Relaxed structures: F-43m InP(110) on R-3c TeO3(11-20)

3 cells of InP(110) on 2 of TeO3(11-20), with [1-1-2] along [2-201]; the film is strained by +4.4% and −4.2% in the plane and −0.6% along its normal. The learned potential PET-MAD placed the film on the substrate, for up to three pairs of terminations. DFT then relaxed up to 6 Å on each side of the interface, with the rest of the substrate held and the rest of the film rigid, and the same atoms of each slab alone.

The strained slab of F-43m InP(110) alone (33 In and 33 P atoms), relaxed in r2SCAN+rVV10:
66
Lattice="0.579 7.096 0 -10.3623 0 0 0 0 34.56" pbc="T T F"
P -10.043 0.58 6.723
P -2.942 2.946 6.723
P -6.204 5.311 6.723
In -2.079 0.718 7.407
In -5.34 3.083 7.407
In -8.601 5.448 7.407
In -9.17 1.581 8.916
In -2.069 3.946 8.916
In -5.33 6.312 8.916
P -6.606 1.637 9.032
P -9.867 4.002 9.032
P -2.765 6.368 9.032
In -2.341 0.407 11.108
P -10.136 0.475 11.05
In -5.603 2.772 11.108
P -3.034 2.84 11.05
In -8.864 5.137 11.108
P -6.296 5.205 11.05
In -9.172 1.578 13.144
P -6.608 1.633 13.144
In -2.071 3.944 13.144
P -9.869 3.998 13.144
In -5.332 6.309 13.144
P -2.768 6.364 13.144
In -2.361 0.396 15.213
P -10.159 0.45 15.212
In -5.622 2.761 15.213
P -3.057 2.816 15.212
In -8.883 5.126 15.213
P -6.318 5.181 15.212
In -9.172 1.578 17.281
P -6.608 1.633 17.28
In -2.071 3.944 17.281
P -9.869 3.998 17.28
In -5.332 6.309 17.281
P -2.768 6.364 17.28
In -2.361 0.396 19.349
P -10.159 0.45 19.348
In -5.622 2.761 19.349
P -3.057 2.816 19.348
In -8.883 5.126 19.349
P -6.318 5.181 19.348
In -9.172 1.578 21.417
P -6.608 1.633 21.416
In -2.071 3.944 21.417
P -9.869 3.998 21.416
In -5.332 6.309 21.417
P -2.768 6.364 21.416
In -2.347 0.41 23.447
In -5.608 2.775 23.447
In -8.869 5.14 23.447
P -10.14 0.475 23.505
P -3.038 2.84 23.505
P -6.3 5.206 23.505
P -6.612 1.647 25.534
P -9.873 4.012 25.534
P -2.772 6.377 25.534
In -9.181 1.598 25.634
In -2.079 3.963 25.634
In -5.34 6.328 25.634
In -2.084 0.719 27.149
In -5.345 3.084 27.149
In -8.606 5.45 27.149
P -10.056 0.579 27.827
P -2.955 2.944 27.827
P -6.216 5.309 27.827

The interface (33 In, 96 O, 33 P and 32 Te atoms), relaxed in r2SCAN+rVV10:
194
Lattice="0.579 7.096 0 -10.3623 0 0 0 0 56" pbc="T T F"
O -8.344 4.257 6.817
O -3.162 4.257 6.817
O -6.312 6.38 6.83
O -1.131 6.38 6.83
O -7.629 1.771 7.553
O -2.448 1.771 7.553
Te -7.554 3.589 8.275
Te -2.373 3.589 8.275
Te -7.122 7.051 8.276
Te -1.941 7.051 8.276
O -9.447 0.445 8.98
O -4.266 0.445 8.98
O -5.807 3.103 8.979
O -0.626 3.103 8.979
O -7.344 5.32 9.163
O -2.162 5.32 9.163
O -6.762 0.578 9.817
O -1.581 0.578 9.817
O -8.492 2.97 9.818
O -3.311 2.97 9.818
O -4.752 5.321 9.937
O 0.429 5.321 9.937
Te -4.92 3.556 10.673
Te 0.261 3.556 10.673
Te -9.757 7.085 10.672
Te -4.576 7.085 10.672
O -5.038 1.774 11.375
O 0.143 1.774 11.375
O -6.556 4.053 11.526
O -1.375 4.053 11.526
O -8.121 6.593 11.527
O -2.94 6.593 11.527
O -9.123 4.075 12.251
O -3.942 4.075 12.251
O -5.55 6.572 12.254
O -0.369 6.572 12.254
O -7.626 1.774 12.418
O -2.445 1.774 12.418
Te -7.772 0 13.143
Te -2.591 0 13.143
Te -7.482 3.548 13.143
Te -2.301 3.548 13.143
O -7.337 5.322 13.83
O -2.156 5.322 13.83
O -9.39 0.499 14.021
O -4.209 0.499 14.021
O -5.863 3.049 14.021
O -0.682 3.049 14.021
O -6.8 0.499 14.707
O -1.619 0.499 14.707
O -8.454 3.049 14.707
O -3.273 3.049 14.707
O -4.747 5.322 14.898
O 0.434 5.322 14.898
Te -5.181 0 15.585
Te 0 0 15.585
Te -4.892 3.548 15.585
Te 0.289 3.548 15.585
O -5.036 1.774 16.271
O 0.145 1.774 16.271
O -6.51 4.047 16.462
O -1.329 4.047 16.462
O -8.165 6.597 16.462
O -2.983 6.597 16.462
O -9.101 4.047 17.149
O -3.92 4.047 17.149
O -5.574 6.597 17.149
O -0.393 6.597 17.149
O -7.627 1.774 17.34
O -2.446 1.774 17.34
Te -7.772 0 18.026
Te -2.591 0 18.026
Te -7.482 3.548 18.026
Te -2.301 3.548 18.026
O -7.337 5.322 18.713
O -2.156 5.322 18.713
O -9.39 0.499 18.904
O -4.209 0.499 18.904
O -5.863 3.049 18.904
O -0.682 3.049 18.904
O -6.8 0.499 19.59
O -1.619 0.499 19.59
O -8.454 3.049 19.59
O -3.273 3.049 19.59
O -4.747 5.322 19.781
O 0.434 5.322 19.781
Te -5.181 0 20.468
Te 0 0 20.468
Te -4.892 3.548 20.468
Te 0.289 3.548 20.468
O -10.203 1.772 21.163
O -5.034 1.765 21.163
O -1.342 4.068 21.317
O -2.988 6.553 21.329
O -6.476 4.037 21.444
O -8.152 6.593 21.354
O -9.068 4.021 22.061
O -3.94 4.031 22.051
O -5.547 6.59 22.055
O -0.39 6.64 22.064
O -2.483 1.756 22.184
O -7.556 1.794 22.296
Te -7.744 0.003 22.906
Te -2.305 3.531 22.88
Te -2.062 7.093 22.895
Te -7.457 3.555 23.04
O -2.152 5.313 23.592
O -0.676 2.947 23.669
O -7.299 5.356 23.673
O -9.312 0.62 23.797
O -4.257 0.55 23.776
O -5.91 3.027 24.093
O -9.91 5.391 24.331
O -3.182 3.079 24.508
O -4.656 5.313 24.533
O -1.808 0.438 24.584
O -6.864 0.461 24.575
O -8.473 3.154 24.669
Te 0.519 7.052 25.173
Te 0.121 3.577 25.318
Te -4.621 7.073 25.353
Te -4.729 3.697 25.511
O 0.053 1.642 25.991
O -4.564 2.021 26.333
O -5.989 4.344 26.722
O -3.105 4.391 26.798
O -9.464 6.253 26.784
O -2.757 6.844 27.43
P -2.64 5.369 27.948
P -6.697 0.78 28.089
P -9.567 3.252 28.213
In -7.077 3.289 28.273
In -4.321 1.335 28.45
In -0.077 5.518 28.524
In -0.335 2.245 30.221
In -3.768 4.719 30.23
P -2.929 2.297 30.276
P -6.276 4.552 30.33
In -6.981 6.98 30.268
P -9.546 6.915 30.394
P -6.552 1.007 32.348
In -3.984 1.116 32.339
P -2.728 5.774 32.328
P -9.826 3.368 32.359
In -7.264 3.426 32.377
In -0.179 5.782 32.421
P -3.003 2.211 34.426
In -0.439 2.265 34.426
P -6.264 4.576 34.426
In -3.7 4.631 34.426
P -9.525 6.942 34.426
In -6.961 6.996 34.426
P -6.554 1.028 36.494
In -3.99 1.083 36.494
P -9.815 3.394 36.494
In -7.251 3.448 36.494
P -2.714 5.759 36.494
In -0.149 5.813 36.494
P -3.003 2.211 38.562
In -0.439 2.265 38.562
P -6.264 4.576 38.562
In -3.7 4.631 38.562
P -9.525 6.942 38.562
In -6.961 6.996 38.562
P -6.554 1.028 40.63
In -3.99 1.083 40.63
P -9.815 3.394 40.63
In -7.251 3.448 40.63
P -2.714 5.759 40.63
In -0.149 5.813 40.63
P -3.003 2.211 42.698
In -0.439 2.265 42.698
P -6.264 4.576 42.698
In -3.7 4.631 42.698
P -9.525 6.942 42.698
In -6.961 6.996 42.698
In -4.003 1.069 44.729
In -7.265 3.434 44.729
In -0.163 5.799 44.729
P -6.573 1.003 44.787
P -9.834 3.369 44.787
P -2.733 5.734 44.787
P -2.999 2.197 46.816
P -6.26 4.563 46.816
P -9.521 6.928 46.816
In -0.431 2.246 46.916
In -3.692 4.611 46.916
In -6.953 6.977 46.916
In -4.266 0.759 48.431
In -7.527 3.125 48.431
In -0.426 5.49 48.431
P -6.657 0.9 49.109
P -9.918 3.265 49.109
P -2.816 5.63 49.109
